Relaxed crystal structures

Sr2CrVO6 (Fm-3m), relaxed in HSE06:
{"group": "Fm-3m", "cell": {"a": 7.657}, "sites": [["Sr", "8c", 0.25, 0.25, 0.25], ["Cr", "4a", 0, 0, 0], ["V", "4b", 0.5, 0.5, 0.5], ["O", "24e", 0.2569, 0, 0]]}

Ag2CrReO6 (R-3), relaxed in r2SCAN+U:
{"group": "R-3", "cell": {"a": 5.377, "c": 13.329}, "sites": [["Ag", "6c", 0, 0, 0.2518], ["Cr", "3a", 0, 0, 0], ["Re", "3b", 0, 0, 0.5], ["O", "18f", 0.1184, 0.3421, 0.0853]]}

Sr3Cr2W2O12 (Pn-3m), relaxed in r2SCAN+U:
{"group": "Pn-3m", "origin": 2, "cell": {"a": 7.769}, "sites": [["Sr", "6d", 0.25, 0.75, 0.75], ["Cr", "4b", 0, 0, 0], ["W", "4c", 0.5, 0.5, 0.5], ["O", "24k", 0.9948, 0.9948, 0.2538]]}

BaCrReO6 (F-43m), relaxed in r2SCAN+U:
{"group": "F-43m", "cell": {"a": 7.745}, "sites": [["Ba", "4c", 0.25, 0.25, 0.25], ["Cr", "4a", 0, 0, 0], ["Re", "4b", 0.5, 0.5, 0.5], ["O", "24f", 0.2574, 0, 0]]}

BaCrReO6 (P312), relaxed in r2SCAN+U:
{"group": "P312", "cell": {"a": 5.182, "c": 5.669}, "sites": [["Ba", "1a", 0, 0, 0], ["Cr", "1d", "1/3", "2/3", 0.5], ["Re", "1f", "2/3", "1/3", 0.5], ["O", "6l", 0.3978, 0.0136, 0.3111]]}

Sr2CrVO6 (P4/mmm), relaxed in r2SCAN+U:
{"group": "P4/mmm", "cell": {"a": 3.85, "c": 7.627}, "sites": [["Sr", "2g", 0, 0, 0.2394], ["Cr", "1c", 0.5, 0.5, 0], ["V", "1d", 0.5, 0.5, 0.5], ["O", "2e", 0, 0.5, 0.5], ["O", "2f", 0, 0.5, 0], ["O", "2h", 0.5, 0.5, 0.2606]]}

Sr2CrVO6 (P63mc), relaxed in r2SCAN+U:
{"group": "P6_3mc", "cell": {"a": 5.497, "c": 9.177}, "sites": [["Sr", "2a", 0, 0, 0.005], ["Sr", "2b", "1/3", "2/3", 0.2386], ["Cr", "2b", "1/3", "2/3", 0.5959], ["V", "2b", "1/3", "2/3", 0.8724], ["O", "6c", 0.5042, 0.4958, 0.4759], ["O", "6c", 0.1795, 0.8205, 0.7321]]}
